Relaxed structures from a DFT study of these cases:
- the reaction SiMe3(NMe2) → C5H14NSi* + H* (by C-H scission; SiMe3(NMe2) = (dimethylamino)trimethylsilane) on bare Ru(0001)
- the reaction SiMe3(NMe2) → SiMe3* + NMe2* (SiMe3(NMe2) = (dimethylamino)trimethylsilane) on bare Ru(0001)
- (dimethylamino)trimethylsilane adsorbed on bare Ru(0001)

They can include metastable forms and reference structures, such as a clean host or a free molecule. Learned potentials proposed many of the starting structures, and made any amorphous part.

A slab (C5H15NRu64Si), relaxed in r2SCAN+rVV10 with the first 32 atoms held:
86
Lattice="10.788 0 0 -5.394 9.3427 0 0 0 27.5" pbc="T T F"
Ru 0 1.557 6
Ru 2.697 1.557 6
Ru 5.394 1.557 6
Ru 8.091 1.557 6
Ru -1.348 3.893 6
Ru 1.348 3.893 6
Ru 4.045 3.893 6
Ru 6.743 3.893 6
Ru -2.697 6.228 6
Ru 0 6.228 6
Ru 2.697 6.228 6
Ru 5.394 6.228 6
Ru -4.045 8.564 6
Ru -1.348 8.564 6
Ru 1.348 8.564 6
Ru 4.045 8.564 6
Ru 1.348 0.779 8.126
Ru 4.045 0.779 8.126
Ru 6.743 0.779 8.126
Ru 9.44 0.779 8.126
Ru 0 3.114 8.126
Ru 2.697 3.114 8.126
Ru 5.394 3.114 8.126
Ru 8.091 3.114 8.126
Ru -1.348 5.45 8.126
Ru 1.348 5.45 8.126
Ru 4.045 5.45 8.126
Ru 6.743 5.45 8.126
Ru -2.697 7.786 8.126
Ru 0 7.786 8.126
Ru 2.697 7.786 8.126
Ru 5.394 7.786 8.126
Ru 0 6.226 10.247
Ru 2.693 6.226 10.246
Ru -1.351 8.57 10.246
Ru 1.347 8.565 10.247
Ru 4.044 8.57 10.246
Ru 0.006 1.555 10.266
Ru 2.686 1.554 10.265
Ru 5.39 1.556 10.252
Ru 8.091 1.556 10.253
Ru -1.35 3.896 10.257
Ru 1.346 3.893 10.258
Ru 4.043 3.897 10.256
Ru 6.74 3.895 10.251
Ru -2.697 6.229 10.259
Ru 5.389 6.229 10.259
Ru -4.047 8.578 10.257
Ru 4.077 0.785 12.288
Ru 6.739 0.778 12.305
Ru 9.401 0.785 12.288
Ru -0.02 3.129 12.313
Ru 2.709 3.128 12.313
Ru 5.404 3.115 12.296
Ru 8.075 3.115 12.297
Ru 6.739 5.44 12.301
Ru -1.349 5.458 12.299
Ru 1.345 5.473 12.299
Ru 4.04 5.458 12.299
Ru -2.685 7.762 12.293
Ru 0.007 7.783 12.297
Ru 2.684 7.783 12.296
Ru 5.376 7.761 12.293
Ru 1.345 0.77 12.419
H -0.152 3.629 14.502
H 2.837 3.633 14.498
H -2.884 8.046 14.557
H 5.571 8.047 14.558
N 1.345 0.471 14.735
H 10.022 0.19 14.845
H 3.454 0.187 14.852
C -2.865 9.007 15.102
C 5.552 9.01 15.1
H -1.115 2.426 15.381
H 3.806 2.43 15.372
C -0.192 3.007 15.415
C 2.882 3.009 15.41
Si 1.346 2.008 15.712
H -0.284 3.732 16.232
H 2.976 3.733 16.227
H -2.869 8.754 16.171
H 5.551 8.76 16.17
C 1.351 1.528 17.527
H 0.469 0.961 17.83
H 2.237 0.967 17.826
H 1.349 2.455 18.108

A slab (C5H15NRu64Si), relaxed in r2SCAN+rVV10 with the first 32 atoms held:
86
Lattice="10.788 0 0 -5.394 9.3427 0 0 0 27.5" pbc="T T F"
Ru 0 1.557 6
Ru 2.697 1.557 6
Ru 5.394 1.557 6
Ru 8.091 1.557 6
Ru -1.348 3.893 6
Ru 1.348 3.893 6
Ru 4.045 3.893 6
Ru 6.743 3.893 6
Ru -2.697 6.228 6
Ru 0 6.228 6
Ru 2.697 6.228 6
Ru 5.394 6.228 6
Ru -4.045 8.564 6
Ru -1.348 8.564 6
Ru 1.348 8.564 6
Ru 4.045 8.564 6
Ru 1.348 0.779 8.126
Ru 4.045 0.779 8.126
Ru 6.743 0.779 8.126
Ru 9.44 0.779 8.126
Ru 0 3.114 8.126
Ru 2.697 3.114 8.126
Ru 5.394 3.114 8.126
Ru 8.091 3.114 8.126
Ru -1.348 5.45 8.126
Ru 1.348 5.45 8.126
Ru 4.045 5.45 8.126
Ru 6.743 5.45 8.126
Ru -2.697 7.786 8.126
Ru 0 7.786 8.126
Ru 2.697 7.786 8.126
Ru 5.394 7.786 8.126
Ru 1.349 3.893 10.245
Ru -0.004 6.232 10.244
Ru 2.694 6.23 10.248
Ru 1.343 8.565 10.248
Ru 4.048 8.564 10.248
Ru 0.007 1.552 10.258
Ru 2.687 1.551 10.263
Ru 5.391 1.557 10.257
Ru 8.088 1.556 10.259
Ru -1.35 3.897 10.261
Ru 4.04 3.894 10.252
Ru 6.74 3.894 10.251
Ru -2.698 6.227 10.255
Ru 5.39 6.232 10.25
Ru -4.048 8.577 10.268
Ru -1.352 8.568 10.258
Ru 4.064 0.791 12.306
Ru 6.734 0.773 12.302
Ru 9.409 0.781 12.297
Ru -0.018 3.147 12.291
Ru 2.714 3.141 12.288
Ru 5.394 3.124 12.297
Ru 8.078 3.125 12.301
Ru -1.343 5.44 12.297
Ru 6.73 5.433 12.293
Ru 1.342 5.464 12.297
Ru 4.041 5.456 12.305
Ru -2.697 7.77 12.321
Ru 0.019 7.786 12.298
Ru 2.686 7.78 12.297
Ru 5.369 7.757 12.287
Ru 1.334 0.79 12.419
H -2.161 7.547 14.349
H 9.756 0.918 14.53
H 4.281 1.292 14.623
H 0.246 2.891 14.608
N 1.084 0.944 14.747
H 2.014 2.858 14.826
H 5.092 8.674 14.899
H -3.814 7.169 14.963
C 10.545 0.401 15.109
C 1.079 2.375 15.118
C -2.87 7.665 15.2
C 3.963 1.021 15.642
Si 2.357 0.093 15.73
H -2.388 7.084 15.996
H 4.756 0.391 16.055
H 10.314 0.581 16.167
H 3.933 1.949 16.217
H 0.919 2.512 16.197
C 1.796 0.078 17.52
H -4.429 8.735 17.693
H 1.513 1.061 17.901
H -2.758 9.072 18.127

A slab (C5H15NRu64Si), relaxed in r2SCAN+rVV10 with the first 32 atoms held:
86
Lattice="10.788 0 0 -5.394 9.3427 0 0 0 27.5" pbc="T T F"
Ru 0 1.557 6
Ru 2.697 1.557 6
Ru 5.394 1.557 6
Ru 8.091 1.557 6
Ru -1.348 3.893 6
Ru 1.348 3.893 6
Ru 4.045 3.893 6
Ru 6.743 3.893 6
Ru -2.697 6.228 6
Ru 0 6.228 6
Ru 2.697 6.228 6
Ru 5.394 6.228 6
Ru -4.045 8.564 6
Ru -1.348 8.564 6
Ru 1.348 8.564 6
Ru 4.045 8.564 6
Ru 1.348 0.779 8.126
Ru 4.045 0.779 8.126
Ru 6.743 0.779 8.126
Ru 9.44 0.779 8.126
Ru 0 3.114 8.126
Ru 2.697 3.114 8.126
Ru 5.394 3.114 8.126
Ru 8.091 3.114 8.126
Ru -1.348 5.45 8.126
Ru 1.348 5.45 8.126
Ru 4.045 5.45 8.126
Ru 6.743 5.45 8.126
Ru -2.697 7.786 8.126
Ru 0 7.786 8.126
Ru 2.697 7.786 8.126
Ru 5.394 7.786 8.126
Ru 5.393 6.23 10.25
Ru 0 1.558 10.255
Ru 2.697 1.556 10.251
Ru 5.39 1.556 10.251
Ru 8.087 1.559 10.255
Ru -1.351 3.898 10.257
Ru 1.347 3.896 10.254
Ru 4.044 3.895 10.253
Ru 6.739 3.895 10.253
Ru -2.698 6.228 10.252
Ru -0.003 6.228 10.253
Ru 2.694 6.229 10.25
Ru -4.052 8.568 10.257
Ru -1.351 8.569 10.255
Ru 1.351 8.567 10.256
Ru 4.043 8.562 10.26
Ru 1.34 0.792 12.3
Ru 4.042 0.804 12.296
Ru 6.745 0.791 12.3
Ru 9.436 0.78 12.306
Ru -0.003 3.117 12.304
Ru 2.696 3.112 12.305
Ru 5.388 3.111 12.304
Ru 8.087 3.116 12.303
Ru -1.352 5.423 12.298
Ru 1.352 5.44 12.3
Ru 6.733 5.44 12.3
Ru 4.042 5.455 12.306
Ru -2.717 7.786 12.324
Ru 0.013 7.787 12.324
Ru 2.708 7.785 12.302
Ru 5.376 7.785 12.302
H -2.723 7.539 14.312
H 0.013 7.537 14.31
H 0.266 4.776 15.066
H 7.822 4.77 15.059
C -2.542 7.89 15.393
C -0.164 7.887 15.392
H -2.502 8.982 15.356
H -0.199 8.979 15.358
N -1.353 7.318 15.919
H -3.438 7.563 15.92
H 0.732 7.555 15.916
C 0.182 4.814 16.159
C 7.897 4.814 16.152
H 0.14 3.779 16.51
H 7.934 3.781 16.51
H 6.975 5.26 16.533
H 1.101 5.255 16.551
Si -1.356 5.723 16.689
C -1.361 5.967 18.539
H -2.245 6.523 18.861
H -0.481 6.526 18.866
H -1.361 5.008 19.062

A slab (C5H15NRu64Si), relaxed in r2SCAN+rVV10 with the first 32 atoms held:
86
Lattice="10.788 0 0 -5.394 9.3427 0 0 0 27.5" pbc="T T F"
Ru 0 1.557 6
Ru 2.697 1.557 6
Ru 5.394 1.557 6
Ru 8.091 1.557 6
Ru -1.348 3.893 6
Ru 1.348 3.893 6
Ru 4.045 3.893 6
Ru 6.743 3.893 6
Ru -2.697 6.228 6
Ru 0 6.228 6
Ru 2.697 6.228 6
Ru 5.394 6.228 6
Ru -4.045 8.564 6
Ru -1.348 8.564 6
Ru 1.348 8.564 6
Ru 4.045 8.564 6
Ru 1.348 0.779 8.126
Ru 4.045 0.779 8.126
Ru 6.743 0.779 8.126
Ru 9.44 0.779 8.126
Ru 0 3.114 8.126
Ru 2.697 3.114 8.126
Ru 5.394 3.114 8.126
Ru 8.091 3.114 8.126
Ru -1.348 5.45 8.126
Ru 1.348 5.45 8.126
Ru 4.045 5.45 8.126
Ru 6.743 5.45 8.126
Ru -2.697 7.786 8.126
Ru 0 7.786 8.126
Ru 2.697 7.786 8.126
Ru 5.394 7.786 8.126
Ru 2.694 6.228 10.249
Ru 4.044 8.567 10.249
Ru -0.004 1.56 10.252
Ru 2.698 1.557 10.256
Ru 5.388 1.557 10.251
Ru 8.091 1.558 10.254
Ru -1.348 3.892 10.26
Ru 1.344 3.895 10.252
Ru 4.047 3.897 10.258
Ru 6.739 3.893 10.254
Ru -2.698 6.232 10.254
Ru 0 6.229 10.254
Ru 5.389 6.232 10.257
Ru -4.048 8.561 10.257
Ru -1.351 8.569 10.251
Ru 1.348 8.565 10.253
Ru 1.339 0.767 12.324
Ru 4.064 0.767 12.295
Ru 6.738 0.778 12.304
Ru 9.424 0.783 12.301
Ru -0.028 3.131 12.298
Ru 2.702 3.128 12.324
Ru 5.404 3.119 12.3
Ru 8.092 3.113 12.305
Ru -1.347 5.45 12.305
Ru 1.337 5.462 12.301
Ru 4.049 5.465 12.301
Ru 6.737 5.453 12.305
Ru -2.696 7.774 12.299
Ru -0.002 7.79 12.304
Ru 2.696 7.786 12.307
Ru 5.383 7.776 12.301
H 1.612 0.606 14.302
H 2.973 2.99 14.308
H 5.491 1.796 15.024
H -1.539 8.336 15.081
C 1.396 0.937 15.383
H 0.467 1.511 15.351
C 2.575 3.003 15.388
H 1.609 3.512 15.355
N 2.483 1.685 15.909
H 3.304 3.616 15.918
H -4.157 9.338 15.909
C 5.424 1.76 16.118
C -1.518 8.445 16.172
H 6.301 1.21 16.473
H 5.506 2.783 16.491
H -0.599 7.967 16.523
H -2.358 7.88 16.582
Si 3.87 0.896 16.676
C 3.679 1.049 18.527
H 3.641 2.097 18.833
H 2.761 0.569 18.871
H 4.518 0.58 19.047

A slab (C5H15NRu64Si), relaxed in r2SCAN+rVV10 with the first 32 atoms held:
86
Lattice="10.788 0 0 -5.394 9.3427 0 0 0 27.5" pbc="T T F"
Ru 0 1.557 6
Ru 2.697 1.557 6
Ru 5.394 1.557 6
Ru 8.091 1.557 6
Ru -1.348 3.893 6
Ru 1.348 3.893 6
Ru 4.045 3.893 6
Ru 6.743 3.893 6
Ru -2.697 6.228 6
Ru 0 6.228 6
Ru 2.697 6.228 6
Ru 5.394 6.228 6
Ru -4.045 8.564 6
Ru -1.348 8.564 6
Ru 1.348 8.564 6
Ru 4.045 8.564 6
Ru 1.348 0.779 8.126
Ru 4.045 0.779 8.126
Ru 6.743 0.779 8.126
Ru 9.44 0.779 8.126
Ru 0 3.114 8.126
Ru 2.697 3.114 8.126
Ru 5.394 3.114 8.126
Ru 8.091 3.114 8.126
Ru -1.348 5.45 8.126
Ru 1.348 5.45 8.126
Ru 4.045 5.45 8.126
Ru 6.743 5.45 8.126
Ru -2.697 7.786 8.126
Ru 0 7.786 8.126
Ru 2.697 7.786 8.126
Ru 5.394 7.786 8.126
Ru -1.348 3.893 10.249
Ru 2.697 6.232 10.246
Ru 1.348 8.566 10.244
Ru 0.009 1.558 10.257
Ru 2.687 1.555 10.274
Ru 5.394 1.558 10.256
Ru 8.083 1.556 10.257
Ru 1.347 3.887 10.253
Ru 4.041 3.895 10.253
Ru 6.74 3.895 10.251
Ru -2.699 6.233 10.251
Ru -0.002 6.232 10.252
Ru 5.387 6.227 10.256
Ru -4.042 8.576 10.256
Ru -1.355 8.565 10.253
Ru 4.044 8.565 10.254
Ru 4.058 0.777 12.32
Ru 6.751 0.776 12.297
Ru 9.409 0.784 12.292
Ru -0.014 3.145 12.289
Ru 2.695 3.145 12.304
Ru 5.406 3.135 12.295
Ru 8.077 3.122 12.294
Ru 4.037 5.444 12.303
Ru 6.74 5.442 12.295
Ru -1.35 5.455 12.305
Ru 1.344 5.462 12.298
Ru -2.683 7.758 12.289
Ru 0.007 7.77 12.296
Ru 2.681 7.786 12.303
Ru 5.384 7.766 12.295
Ru 1.325 0.773 12.424
H 4.468 1.201 14.377
H 5.435 8.092 14.529
H 9.721 0.815 14.589
H 2.245 3.58 14.652
N 1.043 0.614 14.754
H -0.191 2.348 14.843
H -3.611 7.963 14.899
H -1.385 8.909 14.976
C -0.221 1.292 15.117
C -4.519 8.531 15.11
C 4.03 0.629 15.226
C 2.333 3.175 15.671
Si 2.391 1.322 15.753
H 4.77 0.762 16.024
H 3.26 3.579 16.089
H -0.434 1.197 16.191
H 1.497 3.585 16.244
H -4.793 8.412 16.166
C 2.126 0.806 17.536
H -3.058 9.09 17.7
H 1.123 1.017 17.914
H 2.827 1.374 18.154

A slab (C5H15NRu64Si), relaxed in r2SCAN+rVV10 with the first 32 atoms held:
86
Lattice="10.788 0 0 -5.394 9.3427 0 0 0 27.5" pbc="T T F"
Ru 0 1.557 6
Ru 2.697 1.557 6
Ru 5.394 1.557 6
Ru 8.091 1.557 6
Ru -1.348 3.893 6
Ru 1.348 3.893 6
Ru 4.045 3.893 6
Ru 6.743 3.893 6
Ru -2.697 6.228 6
Ru 0 6.228 6
Ru 2.697 6.228 6
Ru 5.394 6.228 6
Ru -4.045 8.564 6
Ru -1.348 8.564 6
Ru 1.348 8.564 6
Ru 4.045 8.564 6
Ru 1.348 0.779 8.126
Ru 4.045 0.779 8.126
Ru 6.743 0.779 8.126
Ru 9.44 0.779 8.126
Ru 0 3.114 8.126
Ru 2.697 3.114 8.126
Ru 5.394 3.114 8.126
Ru 8.091 3.114 8.126
Ru -1.348 5.45 8.126
Ru 1.348 5.45 8.126
Ru 4.045 5.45 8.126
Ru 6.743 5.45 8.126
Ru -2.697 7.786 8.126
Ru 0 7.786 8.126
Ru 2.697 7.786 8.126
Ru 5.394 7.786 8.126
Ru -1.35 3.898 10.249
Ru 4.043 3.895 10.249
Ru -0.003 1.559 10.257
Ru 2.697 1.56 10.26
Ru 5.394 1.557 10.253
Ru 8.087 1.559 10.252
Ru 1.347 3.889 10.254
Ru 6.739 3.893 10.252
Ru -2.695 6.23 10.252
Ru -0.006 6.23 10.255
Ru 2.696 6.232 10.255
Ru 5.39 6.228 10.254
Ru -4.045 8.565 10.253
Ru -1.354 8.567 10.258
Ru 1.347 8.566 10.253
Ru 4.04 8.564 10.257
Ru 1.345 0.781 12.306
Ru 4.04 0.792 12.303
Ru 6.74 0.792 12.3
Ru 9.438 0.785 12.303
Ru -0.011 3.103 12.298
Ru 2.704 3.102 12.301
Ru 5.387 3.115 12.307
Ru 8.093 3.12 12.303
Ru -1.374 5.442 12.295
Ru 1.354 5.441 12.325
Ru 4.059 5.456 12.302
Ru 6.742 5.452 12.304
Ru -2.71 7.786 12.301
Ru -0.01 7.805 12.323
Ru 2.718 7.797 12.299
Ru 5.391 7.783 12.303
H 1.584 5.513 14.265
H 0.191 7.854 14.401
H 3.243 8.874 14.906
H 0.154 4.935 15.201
C 1.128 5.414 15.325
H -0.976 6.939 15.4
C -0.032 7.487 15.459
H 4.101 6.03 15.622
H 7.368 0.381 15.787
H 1.821 4.739 15.824
C 2.832 9.056 15.907
N 1.037 6.681 15.952
H -0.168 8.399 16.044
H 8.989 0.255 16.475
C 3.853 6.273 16.661
Si 2.412 7.448 16.756
H 4.736 6.745 17.1
H 3.68 5.338 17.199
C 1.913 7.789 18.522
H 1.035 8.437 18.566
H 1.671 6.865 19.051
H 2.718 8.29 19.065

A slab (C5H15NRu64Si), relaxed in r2SCAN+rVV10 with the first 32 atoms held:
86
Lattice="10.788 0 0 -5.394 9.3427 0 0 0 27.5" pbc="T T F"
Ru 0 1.557 6
Ru 2.697 1.557 6
Ru 5.394 1.557 6
Ru 8.091 1.557 6
Ru -1.348 3.893 6
Ru 1.348 3.893 6
Ru 4.045 3.893 6
Ru 6.743 3.893 6
Ru -2.697 6.228 6
Ru 0 6.228 6
Ru 2.697 6.228 6
Ru 5.394 6.228 6
Ru -4.045 8.564 6
Ru -1.348 8.564 6
Ru 1.348 8.564 6
Ru 4.045 8.564 6
Ru 1.348 0.779 8.126
Ru 4.045 0.779 8.126
Ru 6.743 0.779 8.126
Ru 9.44 0.779 8.126
Ru 0 3.114 8.126
Ru 2.697 3.114 8.126
Ru 5.394 3.114 8.126
Ru 8.091 3.114 8.126
Ru -1.348 5.45 8.126
Ru 1.348 5.45 8.126
Ru 4.045 5.45 8.126
Ru 6.743 5.45 8.126
Ru -2.697 7.786 8.126
Ru 0 7.786 8.126
Ru 2.697 7.786 8.126
Ru 5.394 7.786 8.126
Ru 0 1.561 10.244
Ru 2.696 1.558 10.249
Ru 5.391 1.556 10.241
Ru -1.342 3.89 10.216
Ru -2.701 6.245 10.237
Ru 8.084 1.559 10.253
Ru 1.35 3.897 10.253
Ru 4.043 3.893 10.258
Ru 6.742 3.89 10.26
Ru 0.006 6.232 10.265
Ru 2.687 6.234 10.252
Ru 5.392 6.224 10.263
Ru -4.045 8.568 10.251
Ru -1.35 8.567 10.258
Ru 1.346 8.566 10.256
Ru 4.039 8.566 10.253
Ru 1.341 0.777 12.289
Ru 4.045 0.788 12.305
Ru 6.733 0.781 12.298
Ru 9.433 0.752 12.294
Ru -0.029 3.135 12.331
Ru 2.704 3.086 12.288
Ru 5.378 3.094 12.322
Ru 8.109 3.105 12.32
Ru -1.375 5.447 12.296
Ru 4.051 5.469 12.31
Ru 6.725 5.48 12.312
Ru -2.715 7.803 12.297
Ru -0.015 7.819 12.295
Ru 2.716 7.82 12.293
Ru 5.394 7.803 12.3
Ru 1.368 5.45 12.396
H 5.416 4.673 13.386
C -1.143 3.955 14.011
H -1.5 5.054 14.158
H 8.792 3.374 14.442
N 1.32 5.421 14.706
H 2.019 2.268 14.823
H -0.215 6.895 14.837
H 1.441 7.529 14.807
H 3.139 4.338 14.943
H 3.306 6.101 14.945
Si 0.261 4.034 15.25
C 0.806 6.724 15.192
C 2.679 5.267 15.279
H 0.571 1.64 15.58
C 1.257 2.494 15.574
H 0.815 6.767 16.288
H 2.643 5.279 16.378
H 1.736 2.553 16.556
H -1.182 5.339 16.843
C -0.486 4.501 16.907
H -1.042 3.637 17.282
H 0.275 4.743 17.655

A slab (C5H15NRu64Si), relaxed in r2SCAN+rVV10 with the first 32 atoms held:
86
Lattice="10.788 0 0 -5.394 9.3427 0 0 0 27.5" pbc="T T F"
Ru 0 1.557 6
Ru 2.697 1.557 6
Ru 5.394 1.557 6
Ru 8.091 1.557 6
Ru -1.348 3.893 6
Ru 1.349 3.893 6
Ru 4.046 3.893 6
Ru 6.743 3.893 6
Ru -2.697 6.229 6
Ru 0 6.229 6
Ru 2.697 6.229 6
Ru 5.394 6.229 6
Ru -4.045 8.564 6
Ru -1.348 8.564 6
Ru 1.349 8.564 6
Ru 4.046 8.564 6
Ru 1.349 0.779 8.126
Ru 4.045 0.779 8.126
Ru 6.743 0.779 8.126
Ru 9.44 0.779 8.126
Ru 0 3.114 8.126
Ru 2.697 3.114 8.126
Ru 5.394 3.114 8.126
Ru 8.091 3.114 8.126
Ru -1.348 5.45 8.126
Ru 1.349 5.45 8.126
Ru 4.046 5.45 8.126
Ru 6.743 5.45 8.126
Ru -2.697 7.786 8.126
Ru 0 7.786 8.126
Ru 2.697 7.786 8.126
Ru 5.394 7.786 8.126
Ru 0.003 1.561 10.21
Ru 6.74 3.889 10.25
Ru -2.702 6.228 10.241
Ru 5.387 6.233 10.249
Ru 2.694 1.567 10.252
Ru 5.384 1.555 10.253
Ru 8.086 1.552 10.256
Ru -1.355 3.887 10.258
Ru 1.351 3.889 10.251
Ru 4.036 3.889 10.258
Ru -0.005 6.236 10.257
Ru 2.688 6.224 10.252
Ru -4.058 8.563 10.258
Ru -1.345 8.56 10.257
Ru 1.345 8.565 10.271
Ru 4.037 8.566 10.256
Ru 1.326 0.749 12.281
Ru 4.009 0.741 12.289
Ru 9.437 0.781 12.321
Ru -0.04 3.114 12.281
Ru 8.094 3.137 12.299
Ru 5.405 3.154 12.283
Ru 1.297 5.442 12.289
Ru 4.081 5.445 12.282
Ru 6.727 5.445 12.297
Ru -1.361 5.459 12.299
Ru -2.699 7.777 12.299
Ru -0.045 7.764 12.301
Ru 5.412 7.784 12.3
Ru 6.721 0.805 12.375
Ru 2.693 3.116 12.409
Ru 2.706 7.76 12.374
H 5.916 1.15 14.215
H 2.596 6.89 14.221
Si 8.446 0.207 14.444
N 2.544 3.03 14.36
H 3.512 1.169 14.595
H 1.41 4.797 14.592
C 6.766 0.992 14.933
C 2.891 7.703 14.938
C 3.176 2.029 15.191
C 1.989 4.078 15.189
H 6.958 1.986 15.341
H 3.849 7.37 15.342
H 6.311 0.349 15.694
H -0.178 0.436 15.659
H -1.061 1.969 15.655
H 4.047 2.446 15.718
H 2.784 4.628 15.715
H 2.111 7.635 15.703
C 9.621 0.887 15.763
H 2.472 1.648 15.945
H 1.308 3.658 15.944
H 9.233 0.666 16.764

A slab (C5H15NRu64Si), relaxed in r2SCAN+rVV10 with the first 32 atoms held:
86
Lattice="10.788 0 0 -5.394 9.3427 0 0 0 27.5" pbc="T T F"
Ru 0 1.557 6
Ru 2.697 1.557 6
Ru 5.394 1.557 6
Ru 8.091 1.557 6
Ru -1.348 3.893 6
Ru 1.348 3.893 6
Ru 4.045 3.893 6
Ru 6.743 3.893 6
Ru -2.697 6.228 6
Ru 0 6.228 6
Ru 2.697 6.228 6
Ru 5.394 6.228 6
Ru -4.045 8.564 6
Ru -1.348 8.564 6
Ru 1.348 8.564 6
Ru 4.045 8.564 6
Ru 1.348 0.779 8.126
Ru 4.045 0.779 8.126
Ru 6.743 0.779 8.126
Ru 9.44 0.779 8.126
Ru 0 3.114 8.126
Ru 2.697 3.114 8.126
Ru 5.394 3.114 8.126
Ru 8.091 3.114 8.126
Ru -1.348 5.45 8.126
Ru 1.348 5.45 8.126
Ru 4.045 5.45 8.126
Ru 6.743 5.45 8.126
Ru -2.697 7.786 8.126
Ru 0 7.786 8.126
Ru 2.697 7.786 8.126
Ru 5.394 7.786 8.126
Ru -0.017 1.565 10.241
Ru 2.71 1.565 10.241
Ru 1.347 3.882 10.239
Ru -1.348 8.57 10.25
Ru 1.346 8.56 10.215
Ru 4.04 8.571 10.25
Ru 5.395 1.56 10.261
Ru 8.087 1.561 10.261
Ru -1.353 3.895 10.256
Ru 4.046 3.893 10.256
Ru 6.74 3.892 10.274
Ru -2.7 6.229 10.253
Ru -0.012 6.231 10.256
Ru 2.705 6.231 10.255
Ru 5.394 6.228 10.253
Ru -4.048 8.556 10.25
Ru 1.345 0.744 12.271
Ru 4.044 0.745 12.295
Ru 9.434 0.746 12.295
Ru 6.739 0.771 12.331
Ru 0.062 3.118 12.341
Ru 2.628 3.119 12.343
Ru -1.353 5.499 12.289
Ru 1.346 5.493 12.284
Ru 4.044 5.498 12.288
Ru 6.739 5.498 12.293
Ru -2.692 7.774 12.301
Ru -0.016 7.809 12.291
Ru 2.706 7.81 12.29
Ru 5.382 7.774 12.301
Ru 5.355 3.115 12.378
Ru 8.121 3.115 12.377
N 1.346 3.105 14.063
H -1.892 3.689 14.185
H 4.583 3.689 14.182
H 1.35 0.973 14.383
Si 6.741 2.03 14.411
H 1.345 5.242 14.375
C 1.347 1.933 14.935
C 5.219 3.099 14.899
C 8.265 3.095 14.903
C 1.344 4.282 14.93
H 4.507 2.431 15.389
H 8.978 2.425 15.386
H 0.454 1.918 15.573
H 2.24 1.922 15.574
H 5.569 3.864 15.598
H 7.918 3.856 15.607
H 0.448 4.298 15.565
H 2.239 4.299 15.567
H 5.855 0.06 15.66
H 7.621 0.056 15.661
C 6.739 0.693 15.751
H 6.739 1.165 16.741
